Relaxed point defects in STe2Cu2K4 (P-1)

Each is one defect in a periodic cell, named by the atoms that it adds and removes. Nearby atoms may have rearranged, and its site needn't be the most stable one. Unless it was free, the lattice is the bulk crystal's, which may come from another functional.

Ni in place of one Cu atom (Cu11K24NiS6Te12, charge +1, atomic moments summing to 1.7 μB), loosely relaxed in r2SCAN:
54
Lattice="-7.033 3.5419 -7.0355 -8.177 1.5757 7.3809 6.7219 12.3979 7.2622" pbc="T T T"
Cu -6.046 4.665 -4.611
Cu -3.93 5.582 -3.51
Ni -8.205 4.997 -3.296
S -4.577 7.487 -2.438
K -5.276 2.335 -2.349
Cu -6.13 5.98 -2.246
K -4.062 10.709 -1.734
K -11.41 5.269 -1.534
Te -7.857 4.944 -0.754
K -1.3 1.391 -0.165
K -6.442 8.475 0.108
K -3.847 5.669 0.269
Te -2.532 9.069 1.059
Te -12.531 7.171 1.219
K 0.991 8.746 1.931
K -6.261 3.358 2.125
K -9.034 6.823 2.107
K -1.442 12.215 2.139
K 0.161 4.762 2.496
Cu -4.206 8.063 2.602
Te -2.867 3.043 2.691
Te 1.933 12.045 2.688
S -5.754 6.518 2.782
Te -8.059 10.087 2.813
K -5.071 11.658 2.751
S -0.942 15.588 2.875
Cu -2.104 9.036 3.708
Cu -6.391 8.423 3.885
S -7.58 2.036 4.757
Te -0.42 7.395 4.784
S -2.745 10.931 4.805
K -3.452 5.88 4.931
Te -10.469 5.507 4.971
Cu -4.292 9.401 5.011
K -8.618 12.843 5.037
Te -5.598 14.415 4.975
K -7.076 5.211 5.452
K 0.552 10.668 5.531
K -2.253 14.058 5.5
K -9.449 8.789 5.671
Te 4.091 10.348 6.409
Te -5.97 8.377 6.535
K -4.643 11.874 7.336
K -2.021 9.108 7.512
K -7.215 16.097 7.683
Te -0.652 12.618 8.279
K 2.782 12.183 9.142
K -4.391 6.855 9.337
Cu -2.336 11.604 9.813
S -3.898 10.094 10.034
K -3.216 15.142 9.987
Cu -0.232 12.528 10.931
Cu -4.535 11.979 11.135
Cu -2.412 12.902 12.224

Ni in place of one Cu atom (Cu11K24NiS6Te12, charge +3), loosely relaxed in r2SCAN:
54
Lattice="-7.033 3.5419 -7.0355 -8.177 1.5757 7.3809 6.7219 12.3979 7.2622" pbc="T T T"
S -6.94 4.828 -3.999
Ni -8.57 5.176 -2.803
S -5.427 6.047 -2.815
K -5.201 2.55 -2.479
K -11.745 5.249 -1.68
K -4.008 10.985 -1.577
Cu -6.699 5.53 -1.206
Te -8.712 4.56 -0.355
K -1.558 1.43 -0.298
K -6.319 8.569 0.239
K -3.63 5.543 0.425
Te -11.709 7.463 0.885
Te -2.503 8.894 0.894
Cu -13.831 6.899 1.795
K 1.04 8.737 1.93
K -1.441 11.919 1.948
K -6.398 3.362 2.097
K -8.663 6.806 2.217
K -0.076 4.745 2.589
Cu -4.061 8.024 2.633
Te -2.956 2.972 2.707
K -5.03 11.703 2.749
Te 1.845 12.139 2.708
S -5.602 6.49 2.814
Te -7.936 10.078 2.884
Cu -11.799 6.908 3.414
Cu -1.978 8.911 3.681
Cu -6.233 8.405 3.926
S -7.73 2.035 4.738
S -2.634 10.848 4.654
Te -0.283 7.346 4.81
Te -5.719 14.384 4.909
Te -10.312 5.62 4.974
K -3.352 5.804 5.043
Cu -4.16 9.359 4.989
K -8.64 12.805 4.997
K -2.371 13.914 5.368
K -6.928 5.164 5.486
K 0.536 10.72 5.536
K -9.072 8.761 5.766
Te -5.762 8.344 6.576
Te 4.086 10.449 6.56
K -4.673 11.877 7.286
K -1.965 9.127 7.538
K -7.292 16.005 7.559
Te -0.832 12.627 8.244
K 2.496 12.203 9.086
K -4.258 6.994 9.418
Cu -2.464 11.619 9.815
K -3.268 15.202 9.888
S -4.004 10.135 10.13
Cu -0.377 12.516 10.895
Cu -4.645 12.067 11.13
Cu -2.544 12.894 12.194

Ni in place of one Cu atom (Cu11K24NiS6Te12, charge -1), relaxed in r2SCAN:
54
Lattice="-7.033 3.5419 -7.0355 -8.177 1.5757 7.3809 6.7219 12.3979 7.2622" pbc="T T T"
Cu -6.029 4.646 -4.638
Cu -3.942 5.598 -3.496
Cu -8.232 5.011 -3.333
K -5.28 2.345 -2.354
S -4.582 7.494 -2.405
Cu -6.139 5.962 -2.215
K -4.034 10.764 -1.716
K -11.357 5.312 -1.548
Te -7.82 4.954 -0.674
K -1.316 1.311 -0.147
K -6.435 8.426 0.105
K -3.891 5.617 0.282
Te -2.521 9.086 1.076
Te -12.515 7.261 1.233
K 1.016 8.766 1.951
K -6.283 3.313 2.146
K -9.035 6.817 2.094
K -1.475 12.305 2.153
K 0.155 4.661 2.532
Te -2.876 3.121 2.635
Cu -4.202 8.088 2.621
Te 1.867 12.047 2.683
S -5.754 6.551 2.811
Te -8.05 10.106 2.81
K -5.062 11.73 2.775
S -0.859 15.524 2.846
Cu -2.104 9.036 3.736
Cu -6.394 8.45 3.901
S -7.557 1.998 4.811
Te -0.411 7.387 4.796
S -2.753 10.926 4.817
Te -10.452 5.498 4.934
K -3.441 5.85 4.898
K -8.546 12.989 4.94
Cu -4.311 9.413 5.04
Te -5.488 14.427 5.034
K -7.087 5.171 5.447
K 0.595 10.676 5.541
K -2.138 14.139 5.499
K -9.48 8.799 5.668
Te 4.049 10.375 6.43
Te -6.003 8.379 6.555
K -4.557 11.94 7.397
K -1.992 9.159 7.533
K -7.253 16.108 7.657
Te -0.615 12.558 8.289
K 2.843 12.236 9.185
K -4.401 6.917 9.385
Ni -2.35 11.572 9.789
S -3.893 10.081 10.03
K -3.165 14.981 9.962
Cu -0.245 12.451 10.947
Cu -4.522 12.009 11.055
Cu -2.421 12.787 12.085

Ni in place of one Cu atom (Cu11K24NiS6Te12, atomic moments summing to 0.9 μB), loosely relaxed in r2SCAN:
54
Lattice="-7.033 3.5419 -7.0355 -8.177 1.5757 7.3809 6.7219 12.3979 7.2622" pbc="T T T"
Cu -6.089 4.679 -4.606
Cu -3.94 5.576 -3.528
Ni -8.273 5.025 -3.279
K -5.305 2.398 -2.381
S -4.57 7.48 -2.429
Cu -6.152 5.961 -2.299
K -4.07 10.67 -1.743
K -11.332 5.267 -1.56
Te -7.776 4.894 -0.675
K -1.287 1.381 -0.113
K -6.46 8.397 0.082
K -3.905 5.622 0.242
Te -2.522 9.106 1.066
Te -12.536 7.164 1.206
K 0.987 8.741 1.935
K -6.27 3.351 2.118
K -9.034 6.798 2.062
K -1.424 12.3 2.174
K 0.148 4.667 2.518
Te -2.887 3.105 2.58
Cu -4.207 8.079 2.587
K -5.058 11.657 2.741
Te 1.956 12.02 2.68
S -5.755 6.544 2.792
Te -8.066 10.094 2.804
S -0.946 15.548 2.877
Cu -2.103 9.042 3.712
Cu -6.394 8.443 3.887
S -7.587 2.02 4.759
Te -0.423 7.391 4.787
S -2.743 10.935 4.812
Te -10.439 5.499 4.936
K -3.439 5.839 4.858
Cu -4.294 9.402 5.008
Te -5.607 14.401 4.99
K -8.62 12.842 5.052
K -7.068 5.207 5.45
K 0.562 10.673 5.523
K -2.224 14.118 5.493
K -9.481 8.774 5.667
Te 4.076 10.316 6.394
Te -5.98 8.392 6.539
K -4.622 11.88 7.337
K -2.026 9.095 7.505
K -7.208 16.148 7.725
Te -0.645 12.57 8.289
K 2.859 12.201 9.171
K -4.411 6.822 9.33
Cu -2.336 11.564 9.818
S -3.9 10.048 10.025
K -3.2 15.146 9.973
Cu -0.233 12.516 10.937
Cu -4.527 11.945 11.121
Cu -2.418 12.888 12.226

Ni in place of one Cu atom (Cu11K24NiS6Te12, charge +2, atomic moments summing to 0.9 μB), relaxed in r2SCAN:
54
Lattice="-7.033 3.5419 -7.0355 -8.177 1.5757 7.3809 6.7219 12.3979 7.2622" pbc="T T T"
Cu -6.039 4.641 -4.615
Cu -3.923 5.585 -3.524
Ni -8.193 4.998 -3.296
S -4.571 7.483 -2.439
K -5.269 2.322 -2.339
Cu -6.115 5.971 -2.236
K -4.072 10.694 -1.734
K -11.395 5.274 -1.521
Te -7.855 4.943 -0.761
K -1.302 1.39 -0.156
K -6.443 8.447 0.097
K -3.842 5.646 0.279
Te -2.547 9.098 1.078
Te -12.539 7.178 1.218
K 0.992 8.742 1.921
K -6.264 3.367 2.115
K -9.046 6.816 2.1
K -1.428 12.243 2.125
K 0.147 4.729 2.48
Cu -4.211 8.061 2.603
Te -2.834 3.038 2.685
K -5.054 11.669 2.714
Te 1.947 12.032 2.671
S -5.754 6.529 2.814
Te -8.055 10.082 2.812
S -0.94 15.573 2.876
Cu -2.076 9.012 3.69
Cu -6.417 8.431 3.883
S -7.583 1.999 4.715
Te -0.431 7.399 4.791
S -2.733 10.898 4.77
K -3.459 5.837 4.948
Te -10.469 5.509 4.966
Cu -4.292 9.389 4.995
Te -5.616 14.402 4.973
K -8.617 12.829 5.052
K -7.085 5.202 5.457
K 0.562 10.676 5.537
K -2.251 14.075 5.494
K -9.456 8.789 5.673
Te 4.089 10.327 6.38
Te -5.967 8.372 6.523
K -4.64 11.873 7.322
K -2.024 9.107 7.525
K -7.217 16.103 7.694
Te -0.677 12.621 8.285
K 2.793 12.178 9.124
K -4.385 6.836 9.333
Cu -2.345 11.597 9.817
S -3.903 10.09 10.046
K -3.215 15.169 9.965
Cu -0.209 12.502 10.912
Cu -4.557 11.976 11.128
Cu -2.419 12.889 12.208
